Relaxed point defects in CdGa2Te4 (I-4)

Each is one defect in a periodic cell, named by the atoms that it adds and removes. Nearby atoms may have rearranged, and its site needn't be the most stable one. Unless it was free, the lattice is the bulk crystal's, which may come from another functional.

Te in place of one Ga atom (Cd8Ga15Te33, charge +3), loosely relaxed in r2SCAN+rVV10:
56
Lattice="-12.3326 0 0 0 -12.3326 0 -6.1663 -6.1663 11.7674" pbc="T T T"
Ga -3.04 -9.244 0.017
Cd -6.144 -6.115 0.029
Ga -3.067 -3.08 0.01
Ga -9.367 -9.113 0.065
Cd -0.087 -6.089 0.087
Te -10.592 -10.805 1.626
Te -4.448 -10.781 1.633
Te -7.862 -7.677 1.64
Te -10.578 -4.626 1.628
Te -7.893 -1.535 1.581
Te -1.686 -1.501 1.594
Te -1.751 -7.699 1.698
Te -4.427 -4.596 1.653
Ga -12.307 -3.06 2.831
Ga -12.268 -9.192 2.855
Ga -6.187 -9.244 2.943
Ga -6.132 -3.053 2.943
Te -10.574 -13.665 4.033
Te -13.923 -10.902 4.107
Te -10.799 -7.539 4.248
Te -4.647 -7.536 4.23
Te -7.698 -4.771 4.191
Te -13.807 -4.688 4.247
Te -4.61 -13.697 4.289
Te -7.673 -10.963 4.269
Cd -9.205 -9.217 5.839
Ga -6.221 -6.195 5.836
Te -12.366 -12.458 5.904
Ga -6.149 -12.333 5.909
Cd -3.119 -9.215 5.901
Ga -12.324 -6.134 5.852
Cd -9.196 -3.106 5.872
Cd -3.136 -3.139 5.914
Te -7.563 -13.845 7.521
Te -4.655 -10.922 7.528
Te -13.709 -7.661 7.491
Te -7.526 -7.725 7.511
Te -10.937 -4.619 7.486
Te -4.915 -4.625 7.474
Te -10.954 -10.678 7.634
Te -13.78 -14.461 8.064
Ga -15.516 -6.162 8.666
Ga -9.232 -6.166 8.769
Ga -9.192 -12.33 8.915
Ga -15.477 -12.523 8.992
Te -7.745 -16.783 10.109
Te -14.05 -16.656 10.055
Te -13.929 -10.708 10.11
Te -7.681 -10.562 10.13
Te -10.763 -7.92 10.068
Te -16.937 -7.838 10.103
Te -17.167 -14.061 10.235
Te -10.741 -13.999 10.203
Cd -6.159 -18.459 11.706
Ga -15.432 -9.269 11.706
Cd -12.247 -6.171 11.71

Te in place of one Ga atom (Cd8Ga15Te33, charge +1), relaxed in r2SCAN+rVV10:
56
Lattice="-12.3326 0 0 0 -12.3326 0 -6.1663 -6.1663 11.7674" pbc="T T T"
Te -10.471 -10.947 1.533
Te -4.47 -10.791 1.621
Te -7.859 -7.73 1.597
Te -1.75 -7.661 1.644
Te -10.617 -4.602 1.605
Te -4.451 -4.639 1.648
Te -7.864 -1.551 1.65
Te -1.705 -1.575 1.584
Ga -6.17 -9.253 2.939
Ga -12.338 -3.088 2.918
Ga -6.153 -3.094 3.008
Te -12.277 -9.333 3.132
Te -10.872 -13.691 4.256
Te -4.611 -13.688 4.276
Te -14.262 -11.28 4.292
Te -7.686 -10.932 4.282
Te -4.673 -7.54 4.263
Te -10.469 -7.174 4.296
Te -13.834 -4.779 4.267
Te -7.735 -4.783 4.28
Cd -15.399 -15.416 5.896
Cd -9.284 -15.373 5.884
Ga -12.462 -12.387 5.897
Ga -6.155 -12.313 5.911
Cd -3.129 -9.259 5.891
Cd -9.225 -9.177 5.886
Ga -6.201 -6.173 5.911
Ga -12.25 -6.093 5.9
Te -11.006 -10.775 7.417
Te -13.645 -7.735 7.435
Te -7.538 -13.871 7.51
Te -4.779 -4.64 7.503
Te -13.713 -13.928 7.608
Te -4.807 -10.794 7.569
Te -7.516 -7.703 7.588
Te -10.95 -4.567 7.587
Ga -9.282 -12.311 8.74
Ga -15.376 -6.196 8.742
Ga -15.434 -12.352 8.846
Ga -9.243 -6.145 8.843
Te -13.858 -16.833 10.097
Te -7.708 -16.751 10.145
Te -16.974 -14.072 10.146
Te -13.897 -10.621 10.113
Te -7.769 -10.64 10.116
Te -16.899 -7.872 10.099
Te -10.78 -7.87 10.118
Te -10.77 -13.984 10.15
Ga -15.357 -15.418 11.706
Cd -6.145 -12.29 11.722
Cd -6.192 -6.219 11.685
Ga -9.289 -15.426 11.756
Cd -12.346 -12.285 11.757
Ga -9.285 -9.271 11.755
Ga -15.393 -9.233 11.76
Cd -12.333 -6.2 11.759

Te in place of one Ga atom (Cd8Ga15Te33, charge +2, atomic moments summing to 0.6 μB), relaxed in r2SCAN+rVV10:
56
Lattice="-12.3326 0 0 0 -12.3326 0 -6.1663 -6.1663 11.7674" pbc="T T T"
Ga -9.282 -9.222 0.02
Cd -0.015 -6.185 0.03
Cd -6.177 -6.146 0.011
Ga -3.052 -3.105 0.015
Te -10.629 -10.8 1.621
Te -4.451 -10.795 1.626
Te -7.873 -7.713 1.632
Te -10.576 -4.699 1.629
Te -4.448 -4.618 1.636
Te -7.887 -1.555 1.625
Te -1.683 -1.547 1.617
Te -1.749 -7.7 1.651
Ga -12.315 -3.145 2.828
Ga -6.189 -9.259 2.942
Ga -12.325 -9.225 2.867
Ga -6.147 -3.082 2.943
Te -10.591 -13.764 3.962
Te -13.996 -10.938 4.097
Te -4.649 -7.543 4.226
Te -7.673 -4.798 4.23
Te -4.647 -13.695 4.268
Te -7.711 -10.949 4.277
Te -10.834 -7.57 4.255
Te -13.841 -4.742 4.251
Te -12.291 -12.377 5.913
Ga -6.179 -12.331 5.9
Cd -9.215 -9.203 5.89
Cd -3.117 -9.213 5.894
Ga -12.34 -6.155 5.873
Ga -6.16 -6.172 5.874
Cd -9.216 -3.109 5.854
Cd -3.125 -3.105 5.871
Te -7.609 -13.824 7.516
Te -4.758 -10.83 7.515
Te -13.706 -7.695 7.51
Te -7.505 -7.699 7.525
Te -10.954 -4.617 7.489
Te -4.814 -4.634 7.509
Te -13.783 -14.11 7.792
Te -10.932 -10.499 7.799
Ga -15.444 -6.174 8.791
Ga -9.227 -6.146 8.769
Ga -15.491 -12.376 8.915
Ga -9.214 -12.26 8.91
Te -13.927 -16.768 10.119
Te -7.739 -16.775 10.118
Te -13.933 -10.652 10.141
Te -16.953 -7.869 10.129
Te -10.736 -7.906 10.095
Te -17.033 -14.086 10.161
Te -10.765 -13.984 10.152
Te -7.64 -10.586 10.171
Cd -12.331 -6.178 11.721
Cd -6.176 -6.149 11.721
Ga -9.249 -15.403 11.76
Ga -15.452 -9.266 11.764

Cd in place of one Te atom (Cd9Ga16Te31, charge -4), relaxed in r2SCAN+rVV10:
56
Lattice="-12.3326 0 0 0 -12.3326 0 -6.1663 -6.1663 11.7674" pbc="T T T"
Ga -3.13 -9.293 0.006
Cd -0.02 -6.144 0.013
Ga -9.164 -9.308 0.055
Ga -2.984 -3.12 0.069
Te -7.877 -1.546 1.546
Te -4.486 -10.839 1.631
Te -1.697 -7.755 1.607
Te -4.481 -4.637 1.639
Te -10.613 -10.841 1.654
Te -7.81 -7.718 1.7
Te -10.6 -4.65 1.657
Te -1.663 -1.608 1.733
Ga -12.35 -9.304 2.93
Ga -6.214 -3.07 2.887
Ga -6.083 -9.238 3.014
Ga -12.303 -3.17 3.061
Te -13.936 -11.014 4.101
Te -10.753 -7.545 4.07
Te -4.719 -13.69 4.216
Te -7.751 -4.739 4.218
Te -7.665 -10.844 4.327
Te -10.915 -13.733 4.367
Te -4.596 -7.506 4.393
Te -13.842 -4.886 4.389
Cd -9.245 -15.36 5.934
Ga -6.24 -12.369 5.927
Cd -15.307 -9.33 5.872
Ga -12.245 -6.431 5.898
Ga -6.132 -5.92 5.922
Cd -3.158 -3.091 5.853
Cd -9.268 -9.188 6.014
Ga -12.325 -12.063 6.052
Te -13.747 -13.929 7.451
Te -4.743 -10.872 7.509
Cd -11.228 -10.212 7.486
Te -13.33 -8.186 7.525
Te -7.37 -7.618 7.469
Te -10.906 -4.775 7.494
Te -5.13 -4.155 7.492
Te -7.79 -13.624 7.603
Ga -15.408 -6.098 8.261
Ga -15.407 -12.465 8.806
Ga -9.642 -11.846 8.76
Ga -9.131 -6.217 8.813
Te -16.849 -7.841 10.049
Te -13.956 -16.789 10.082
Te -10.705 -14.062 10.118
Te -7.69 -16.857 10.224
Te -16.928 -14.058 10.249
Te -13.917 -10.75 10.178
Te -7.643 -10.56 10.182
Te -10.661 -7.867 10.212
Cd -12.378 -18.436 11.655
Cd -12.276 -12.458 11.736
Ga -15.49 -9.252 11.723
Cd -18.423 -6.307 11.758

Ga in place of one Te atom (Cd8Ga17Te31, charge +1), relaxed in r2SCAN+rVV10:
56
Lattice="-12.3326 0 0 0 -12.3326 0 -6.1663 -6.1663 11.7674" pbc="T T T"
Ga -9.267 -9.261 0.005
Ga -3.122 -9.237 0.003
Cd -12.268 -6.167 0.023
Cd -6.162 -6.185 0.037
Ga -3.091 -3.093 0.041
Te -10.635 -10.8 1.645
Te -4.522 -10.803 1.591
Te -7.908 -7.72 1.644
Te -1.73 -7.677 1.596
Te -7.853 -1.532 1.628
Te -1.708 -1.541 1.645
Te -10.559 -4.613 1.651
Te -4.456 -4.634 1.673
Ga -12.405 -9.271 2.859
Ga -6.235 -9.289 2.934
Ga -12.319 -3.086 2.923
Ga -6.168 -3.08 2.951
Te -14.037 -10.903 4.12
Te -4.716 -7.558 4.228
Te -13.861 -4.778 4.243
Te -10.858 -13.674 4.268
Te -4.648 -13.687 4.257
Te -7.749 -11.027 4.327
Te -10.93 -7.581 4.278
Te -7.722 -4.751 4.286
Ga -12.502 -12.166 5.743
Cd -9.064 -8.999 5.713
Cd -15.405 -15.399 5.866
Cd -9.266 -15.357 5.908
Cd -3.13 -9.199 5.872
Ga -12.38 -6.126 5.929
Ga -6.173 -6.14 5.887
Ga -6.145 -12.367 5.957
Ga -10.727 -11.366 7.271
Te -13.666 -13.794 7.478
Te -4.78 -10.783 7.536
Te -13.723 -7.713 7.518
Te -10.948 -4.628 7.528
Te -4.772 -4.625 7.513
Te -7.504 -13.907 7.587
Te -7.499 -7.704 7.581
Ga -15.397 -12.323 8.823
Ga -15.41 -6.159 8.826
Ga -9.276 -6.183 8.84
Ga -9.116 -12.264 8.917
Te -13.891 -16.766 10.118
Te -16.928 -14.03 10.128
Te -10.749 -13.981 10.124
Te -13.819 -10.642 10.108
Te -10.778 -7.969 10.077
Te -7.76 -16.813 10.162
Te -7.636 -10.567 10.219
Te -16.911 -7.864 10.152
Cd -12.343 -6.215 11.676
Ga -15.36 -9.245 11.763
Cd -6.169 -6.18 11.762

Ga in place of one Te atom (Cd8Ga17Te31, charge +3), loosely relaxed in r2SCAN+rVV10:
56
Lattice="-12.3326 0 0 0 -12.3326 0 -6.1663 -6.1663 11.7674" pbc="T T T"
Ga -9.288 -9.26 0.01
Cd -12.291 -6.173 0.018
Ga -3.172 -3.04 0.045
Ga -3.117 -9.311 0.075
Cd -6.204 -6.091 0.073
Te -7.935 -7.692 1.642
Te -1.749 -7.691 1.628
Te -10.555 -4.641 1.61
Te -1.719 -1.53 1.629
Te -4.515 -10.851 1.665
Te -10.621 -10.796 1.676
Te -4.456 -4.606 1.695
Te -7.881 -1.525 1.655
Ga -12.408 -3.214 2.787
Ga -12.343 -9.234 2.864
Ga -6.176 -9.194 2.859
Ga -6.172 -3.042 2.951
Te -10.881 -13.736 4.194
Te -10.938 -7.485 4.244
Te -4.63 -13.675 4.291
Te -7.733 -10.957 4.342
Te -13.947 -10.815 4.263
Te -4.688 -7.544 4.256
Te -13.908 -4.77 4.269
Te -7.667 -4.788 4.258
Ga -12.701 -12.543 5.616
Cd -9.006 -8.791 5.629
Cd -9.408 -3.262 5.788
Cd -15.413 -15.385 5.918
Ga -6.05 -12.244 5.93
Ga -12.42 -6.136 5.942
Ga -6.133 -6.115 5.932
Cd -3.161 -9.152 5.971
Ga -9.799 -11.908 6.358
Te -7.695 -13.821 7.392
Te -13.646 -13.845 7.591
Te -4.787 -10.757 7.621
Te -13.716 -7.702 7.562
Te -7.493 -7.657 7.606
Te -11.016 -4.635 7.575
Te -4.769 -4.598 7.555
Ga -15.4 -12.304 8.884
Ga -9.292 -6.163 8.861
Ga -15.401 -6.141 8.858
Ga -8.858 -12.626 9.399
Te -16.96 -14.03 10.116
Te -13.815 -10.599 10.1
Te -10.819 -7.946 10.064
Te -7.769 -16.782 10.161
Te -13.889 -16.748 10.156
Te -10.824 -14.028 10.201
Te -7.703 -10.523 10.162
Te -16.931 -7.841 10.163
Ga -15.371 -9.222 11.748
Cd -12.357 -6.21 11.704
Cd -18.494 -18.472 11.766

Ga in place of one Te atom (Cd8Ga17Te31, charge -3), relaxed in r2SCAN+rVV10:
56
Lattice="-12.3326 0 0 0 -12.3326 0 -6.1663 -6.1663 11.7674" pbc="T T T"
Ga -9.171 -9.295 0.021
Cd -6.121 -6.248 0.012
Ga -3.014 -3.107 0.09
Te -10.61 -10.83 1.627
Te -4.461 -10.791 1.595
Te -1.692 -7.719 1.579
Te -10.62 -4.652 1.624
Te -7.87 -1.542 1.578
Te -7.811 -7.728 1.695
Te -4.467 -4.639 1.677
Te -1.662 -1.621 1.747
Ga -12.327 -9.274 2.894
Ga -6.2 -3.071 2.921
Ga -6.073 -9.237 2.991
Ga -12.313 -3.2 3.063
Te -13.911 -11 4.077
Te -10.729 -7.523 4.051
Te -10.89 -13.757 4.347
Te -4.692 -13.708 4.26
Te -7.637 -10.885 4.277
Te -7.727 -4.748 4.254
Te -4.571 -7.539 4.381
Te -13.822 -4.926 4.421
Ga -6.226 -12.363 5.935
Cd -15.273 -9.338 5.897
Cd -9.283 -9.22 5.905
Ga -12.218 -6.487 5.929
Ga -6.132 -6.023 5.922
Cd -3.126 -3.117 5.888
Cd -9.25 -15.388 5.959
Ga -12.335 -12.102 5.952
Ga -11.097 -10.429 7.195
Te -13.725 -13.852 7.44
Te -4.757 -10.834 7.514
Te -13.125 -8.418 7.515
Te -7.465 -7.671 7.463
Te -10.938 -4.779 7.51
Te -4.962 -4.399 7.542
Te -7.802 -13.618 7.598
Ga -15.244 -6.276 8.32
Ga -9.708 -11.863 8.729
Ga -15.419 -12.414 8.811
Ga -9.171 -6.214 8.831
Te -13.949 -16.795 10.066
Te -10.775 -14.019 10.087
Te -7.755 -10.575 10.142
Te -16.89 -7.846 10.069
Te -7.709 -16.836 10.196
Te -16.934 -14.058 10.199
Te -13.929 -10.731 10.209
Te -10.687 -7.861 10.239
Cd -12.386 -18.424 11.679
Ga -9.287 -15.393 11.729
Cd -6.196 -12.292 11.706
Ga -15.491 -9.226 11.74
Cd -18.459 -6.28 11.766

Ga in place of one Te atom (Cd8Ga17Te31, charge +2, atomic moments summing to 0.6 μB), loosely relaxed in r2SCAN+rVV10:
56
Lattice="-12.3326 0 0 0 -12.3326 0 -6.1663 -6.1663 11.7674" pbc="T T T"
Ga -9.254 -9.265 0.01
Ga -3.103 -9.265 0.026
Cd -12.268 -6.178 0.013
Ga -3.115 -3.081 0.03
Cd -6.181 -6.152 0.062
Te -10.626 -10.801 1.643
Te -4.517 -10.816 1.609
Te -7.915 -7.71 1.649
Te -1.733 -7.676 1.608
Te -10.55 -4.631 1.636
Te -7.837 -1.538 1.619
Te -1.718 -1.533 1.634
Te -4.444 -4.631 1.671
Ga -12.371 -9.247 2.841
Ga -6.218 -9.266 2.92
Ga -12.353 -3.127 2.867
Ga -6.149 -3.072 2.945
Te -10.844 -13.708 4.226
Te -13.985 -10.872 4.173
Te -4.686 -7.555 4.223
Te -4.626 -13.689 4.272
Te -7.729 -11.006 4.301
Te -10.919 -7.567 4.282
Te -13.867 -4.784 4.252
Te -7.688 -4.774 4.26
Ga -12.542 -12.331 5.681
Cd -9.027 -8.957 5.683
Cd -9.301 -3.118 5.85
Cd -15.393 -15.402 5.885
Ga -6.125 -12.334 5.935
Cd -3.143 -9.182 5.905
Ga -12.388 -6.139 5.934
Ga -6.139 -6.135 5.884
Ga -10.731 -11.432 7.288
Te -7.582 -13.876 7.519
Te -13.628 -13.824 7.526
Te -13.694 -7.738 7.531
Te -10.962 -4.636 7.536
Te -4.75 -4.635 7.524
Te -4.781 -10.784 7.552
Te -7.476 -7.69 7.573
Ga -15.391 -12.317 8.833
Ga -15.376 -6.172 8.83
Ga -9.269 -6.189 8.822
Ga -9.083 -12.354 9.048
Te -10.782 -7.988 10.036
Te -13.874 -16.767 10.125
Te -16.921 -14.034 10.124
Te -13.798 -10.636 10.089
Te -7.761 -16.819 10.158
Te -10.785 -13.999 10.166
Te -7.648 -10.552 10.199
Te -16.894 -7.868 10.15
Cd -12.318 -6.228 11.66
Ga -15.343 -9.25 11.753
Cd -18.484 -6.182 11.756

Ga in place of one Te atom (Cd8Ga17Te31, charge -2, atomic moments summing to 0.5 μB), loosely relaxed in r2SCAN+rVV10:
56
Lattice="-12.3326 0 0 0 -12.3326 0 -6.1663 -6.1663 11.7674" pbc="T T T"
Ga -3.118 -9.279 0.005
Cd -12.329 -6.165 0.017
Ga -3.01 -3.12 0.005
Te -10.612 -10.833 1.634
Te -4.472 -10.844 1.636
Te -7.85 -7.755 1.62
Te -1.696 -7.756 1.615
Te -10.576 -4.632 1.629
Te -4.458 -4.631 1.624
Te -7.865 -1.554 1.593
Te -1.672 -1.571 1.645
Ga -12.344 -9.292 2.94
Ga -6.174 -3.093 2.911
Ga -6.177 -9.308 2.961
Ga -12.261 -3.072 2.974
Te -10.795 -7.522 4.146
Te -4.696 -13.703 4.247
Te -13.872 -11 4.204
Te -4.646 -7.561 4.246
Te -13.84 -4.791 4.242
Te -10.872 -13.672 4.343
Te -7.746 -10.884 4.346
Te -7.695 -4.766 4.264
Cd -3.055 -9.296 5.82
Ga -12.301 -6.216 5.839
Cd -3.075 -3.057 5.83
Cd -9.233 -15.342 5.886
Ga -6.234 -12.356 5.919
Ga -6.147 -6.142 5.879
Cd -9.413 -9.199 6.029
Ga -12.285 -12.099 6.103
Te -13.724 -13.902 7.491
Te -4.759 -10.834 7.495
Ga -10.994 -10.566 7.496
Te -13.629 -7.8 7.483
Te -7.474 -7.699 7.495
Te -10.917 -4.684 7.479
Te -4.754 -4.616 7.487
Te -7.587 -13.825 7.589
Ga -9.474 -12.114 8.687
Ga -15.366 -6.207 8.74
Ga -15.404 -12.401 8.793
Ga -9.204 -6.204 8.792
Te -13.872 -16.826 10.11
Te -7.726 -16.825 10.148
Te -10.741 -14.066 10.128
Te -13.844 -10.681 10.089
Te -16.901 -7.894 10.099
Te -10.72 -7.923 10.119
Te -16.94 -14.049 10.166
Te -7.685 -10.651 10.16
Cd -12.292 -12.4 11.732
Ga -15.382 -9.284 11.728
Cd -18.472 -6.209 11.736
Cd -12.302 -6.204 11.705
Ga -15.403 -15.466 11.763

Ga in place of one Cd atom (Cd7Ga17Te32, charge -1), relaxed in r2SCAN+rVV10:
56
Lattice="-12.3326 0 0 0 -12.3326 0 -6.1663 -6.1663 11.7674" pbc="T T T"
Ga -9.281 -9.199 0.005
Ga -3.171 -3.1 0.037
Ga -12.173 -0.396 0.261
Te -4.456 -10.775 1.618
Te -10.639 -10.696 1.626
Te -7.873 -7.706 1.631
Te -1.717 -7.678 1.604
Te -4.502 -4.685 1.634
Te -10.68 -4.526 1.579
Te -7.884 -1.537 1.583
Te -1.979 -1.593 1.791
Ga -6.194 -9.275 2.93
Ga -12.331 -9.188 2.915
Ga -12.444 -3.068 2.926
Ga -6.18 -3.088 2.89
Te -10.863 -13.697 4.209
Te -4.633 -13.722 4.205
Te -13.865 -10.885 4.246
Te -10.772 -7.535 4.227
Te -4.681 -7.538 4.238
Te -7.68 -10.996 4.257
Te -13.809 -4.837 4.309
Te -7.723 -4.741 4.252
Cd -9.24 -9.275 5.831
Cd -3.08 -3.093 5.825
Cd -9.268 -15.347 5.868
Ga -6.11 -12.363 5.92
Ga -12.352 -12.307 5.863
Cd -15.41 -9.183 5.888
Ga -12.214 -6.163 5.935
Ga -6.193 -6.144 5.873
Te -13.732 -13.847 7.483
Te -10.957 -10.792 7.496
Te -4.782 -10.739 7.527
Te -13.659 -7.677 7.509
Te -7.549 -7.714 7.485
Te -4.797 -4.602 7.482
Te -7.557 -13.88 7.557
Te -10.872 -4.599 7.577
Ga -15.405 -12.283 8.811
Ga -9.258 -12.33 8.81
Ga -15.393 -6.14 8.75
Ga -9.175 -6.161 8.886
Te -16.881 -7.927 9.914
Te -13.931 -16.761 10.132
Te -10.717 -14.085 10.121
Te -16.948 -13.987 10.111
Te -7.776 -10.584 10.14
Te -10.794 -7.859 10.123
Te -13.837 -10.663 10.157
Te -7.567 -17.017 10.349
Cd -12.339 -18.464 11.734
Ga -9.16 -15.472 11.746
Cd -6.18 -12.294 11.729
Ga -15.419 -9.217 11.675
Cd -12.304 -12.431 11.755

Ga in place of one Cd atom (Cd15Ga33Te64, charge +1), relaxed in r2SCAN+rVV10:
112
Lattice="0 -12.3326 -11.7674 -12.3326 0 -11.7674 12.3326 0 -11.7674" pbc="T T T"
Te -1.546 -10.978 -31.027
Ga 0.002 -12.331 -29.387
Cd 3.087 -9.25 -29.407
Te -4.801 -10.794 -27.771
Te 1.37 -10.785 -27.767
Te -1.375 -7.707 -27.786
Ga -3.084 -12.331 -26.479
Ga 3.082 -12.331 -26.478
Ga 3.081 -6.167 -26.475
Te -7.711 -10.629 -25.177
Te -1.559 -10.628 -25.166
Te 4.608 -10.624 -25.168
Te -4.61 -7.869 -25.163
Te 1.562 -7.87 -25.162
Te -1.54 -4.469 -25.186
Cd 6.157 -12.327 -23.548
Ga 9.259 -9.259 -23.474
Ga -3.081 -9.247 -23.533
Ga 3.086 -9.249 -23.527
Cd -6.166 -6.168 -23.534
Cd -0.005 -6.177 -23.542
Ga 3.076 -3.071 -23.475
Te -10.736 -10.848 -21.996
Te -1.6 -1.479 -21.993
Te -4.465 -10.782 -21.911
Te 1.704 -10.781 -21.904
Te 7.864 -10.799 -21.885
Te -7.916 -7.747 -21.905
Te -1.711 -7.713 -21.896
Te 4.461 -7.709 -21.902
Te -4.424 -4.58 -21.909
Te 1.705 -4.63 -21.891
Ga -6.169 -9.252 -20.604
Ga 12.279 -9.265 -20.572
Ga 0 -9.248 -20.598
Ga 6.159 -9.246 -20.587
Ga 0.051 -3.068 -20.572
Ga 6.171 -3.083 -20.583
Te -1.531 -10.96 -19.298
Te 4.635 -10.961 -19.282
Te -7.686 -10.946 -19.272
Te -10.811 -7.578 -19.294
Te -4.648 -7.533 -19.301
Te 1.526 -7.537 -19.292
Te 7.69 -7.546 -19.279
Te -7.683 -4.803 -19.303
Te -1.52 -4.756 -19.295
Te 4.643 -4.789 -19.282
Te -4.641 -1.388 -19.272
Te 1.546 -1.359 -19.258
Ga 0.001 -12.331 -17.668
Cd -3.085 -9.244 -17.689
Cd 3.089 -9.236 -17.672
Ga 0.01 -6.16 -17.653
Ga 12.323 -6.172 -17.654
Ga 6.162 -12.325 -17.638
Cd 9.235 -9.246 -17.648
Ga -6.165 -6.166 -17.648
Ga 6.168 -6.164 -17.645
Cd -3.087 -3.083 -17.638
Cd 3.098 -3.088 -17.648
Ga 6.175 -0.006 -17.637
Te -4.757 -10.795 -16.003
Te 1.355 -10.775 -16.036
Te -7.536 -7.696 -16.009
Te -1.395 -7.695 -16.033
Te 4.787 -7.698 -16.021
Te -10.943 -4.635 -16.031
Te -4.803 -4.632 -16.004
Te 1.369 -4.619 -16.015
Te 7.541 -4.628 -16.015
Te -7.58 -1.532 -16.008
Te -1.374 -1.54 -16.006
Te 4.795 -1.532 -16.007
Ga 3.065 -12.283 -14.732
Ga -3.083 -6.163 -14.709
Ga 3.085 -6.157 -14.722
Ga 9.246 -6.171 -14.721
Ga 9.267 -0.047 -14.734
Te -4.571 -7.909 -13.395
Te 1.541 -7.864 -13.421
Te -1.561 -4.464 -13.391
Te 4.612 -4.466 -13.393
Te -7.759 -4.424 -13.393
Te -4.606 -1.71 -13.404
Te 1.561 -1.707 -13.401
Te 7.714 -1.705 -13.412
Te -1.488 -10.731 -13.301
Te -10.845 -1.605 -13.305
Ga 3.068 -9.257 -11.818
Cd -6.167 -6.167 -11.786
Cd 0.006 -6.156 -11.774
Ga -3.084 -3.079 -11.759
Ga 3.083 -3.084 -11.765
Ga 9.265 -3.074 -11.817
Cd -6.156 -0.007 -11.781
Cd 0 -0.001 -11.778
Te -1.71 -7.697 -10.117
Te -4.469 -4.616 -10.141
Te 1.707 -4.615 -10.132
Te -7.868 -1.531 -10.113
Te -1.71 -1.545 -10.131
Te 4.461 -1.546 -10.138
Ga -0.002 -3.081 -8.831
Ga 6.167 -3.078 -8.834
Te -1.525 -4.796 -7.527
Te -4.632 -1.372 -7.511
Te 1.533 -1.374 -7.528
Cd -3.087 -3.097 -5.904
Cd 3.086 -3.09 -5.922
Te -1.357 -1.553 -4.272
Ga 0.002 -0.001 -0.005

One Cd vacancy (Cd15Ga32Te64, charge -2), relaxed in r2SCAN+rVV10:
111
Lattice="0 -12.3326 -11.7674 -12.3326 0 -11.7674 12.3326 0 -11.7674" pbc="T T T"
Te -1.496 -10.937 -31.086
Te -4.781 -10.795 -27.803
Te 1.374 -10.798 -27.805
Te -1.384 -7.698 -27.794
Ga 3.08 -12.33 -26.495
Ga -3.083 -6.168 -26.472
Te -7.734 -10.614 -25.169
Te -1.565 -10.631 -25.168
Te 4.602 -10.638 -25.16
Te -4.615 -7.876 -25.165
Te 1.555 -7.87 -25.175
Te -1.597 -4.466 -25.146
Cd -6.201 -12.322 -23.552
Cd 0.009 -6.14 -23.551
Ga -9.278 -9.32 -23.467
Ga -3.09 -9.252 -23.527
Ga 3.08 -9.243 -23.535
Cd -6.169 -6.171 -23.523
Ga -3.059 -3.018 -23.467
Te -10.818 -10.855 -22.109
Te -1.523 -1.481 -22.108
Te -4.465 -10.792 -21.902
Te 1.703 -10.783 -21.904
Te 7.88 -10.764 -21.927
Te -7.877 -7.721 -21.895
Te -1.702 -7.716 -21.909
Te 4.457 -7.705 -21.911
Te -4.462 -4.614 -21.896
Te 1.71 -4.615 -21.907
Ga -0.077 -3.067 -20.683
Ga -6.176 -9.252 -20.596
Ga -0.004 -9.251 -20.59
Ga 6.171 -9.258 -20.626
Te -7.712 -10.966 -19.307
Te -1.522 -10.957 -19.271
Te 4.65 -10.951 -19.283
Te -4.644 -7.56 -19.271
Te 1.52 -7.553 -19.271
Te 7.683 -7.552 -19.287
Te -10.81 -7.527 -19.276
Te -7.689 -4.776 -19.27
Te -1.526 -4.806 -19.279
Te 4.649 -4.781 -19.288
Te -4.621 -1.37 -19.309
Te 1.494 -1.398 -19.319
Ga -6.171 -12.316 -17.652
Cd 9.275 -9.267 -17.692
Cd -9.251 -9.246 -17.685
Ga 6.165 -6.167 -17.652
Cd -3.08 -3.088 -17.685
Cd 3.055 -3.07 -17.694
Ga -6.161 -0.019 -17.653
Ga -0.001 -0.001 -17.684
Cd -3.083 -9.259 -17.634
Cd 3.07 -9.278 -17.647
Ga -6.165 -6.167 -17.643
Ga -0.019 -6.181 -17.631
Ga -12.313 -6.148 -17.627
Cd -9.251 -3.079 -17.633
Te -4.79 -10.806 -16.007
Te 1.387 -10.813 -15.995
Te -7.557 -7.697 -16.021
Te -1.364 -7.735 -15.983
Te 4.783 -7.698 -16.027
Te -10.976 -4.591 -15.976
Te -4.779 -4.632 -16.022
Te 1.38 -4.632 -16.026
Te 7.544 -4.635 -16.027
Te -7.548 -1.525 -16.009
Te -1.376 -1.535 -16.035
Te 4.776 -1.537 -16.037
Ga -3.08 -6.179 -14.716
Ga 3.079 -6.166 -14.704
Ga -9.255 -6.148 -14.715
Ga -3.082 -0.003 -14.728
Ga -3.043 -12.269 -14.62
Ga -9.292 -0.061 -14.62
Te -4.584 -7.879 -13.392
Te 1.594 -7.871 -13.38
Te -1.555 -4.462 -13.406
Te 4.614 -4.46 -13.397
Te -7.748 -4.45 -13.392
Te -4.603 -1.696 -13.395
Te 1.564 -1.704 -13.4
Te 7.734 -1.719 -13.402
Te -1.452 -10.846 -13.177
Te -10.883 -1.481 -13.173
Ga -2.99 -9.295 -11.825
Cd -6.166 -6.166 -11.808
Cd -0.01 -6.197 -11.783
Ga -3.081 -3.088 -11.767
Ga 3.09 -3.082 -11.759
Ga -9.344 -3.038 -11.826
Cd 0 -0.002 -11.779
Cd 6.201 -0.014 -11.783
Te -7.882 -1.568 -10.16
Te -1.711 -7.718 -10.139
Te -4.459 -4.626 -10.142
Te 1.696 -4.615 -10.144
Te -1.706 -1.548 -10.134
Te 4.46 -1.539 -10.133
Ga 0.073 -9.267 -8.913
Ga -6.172 -3.072 -8.858
Ga 0.003 -3.08 -8.821
Ga 6.172 -3.081 -8.83
Te -1.52 -4.781 -7.503
Te -4.649 -1.383 -7.513
Te 1.525 -1.377 -7.504
Cd -3.07 -3.059 -5.879
Ga 0.001 -0.001 -5.847
Te -1.391 -1.517 -4.228
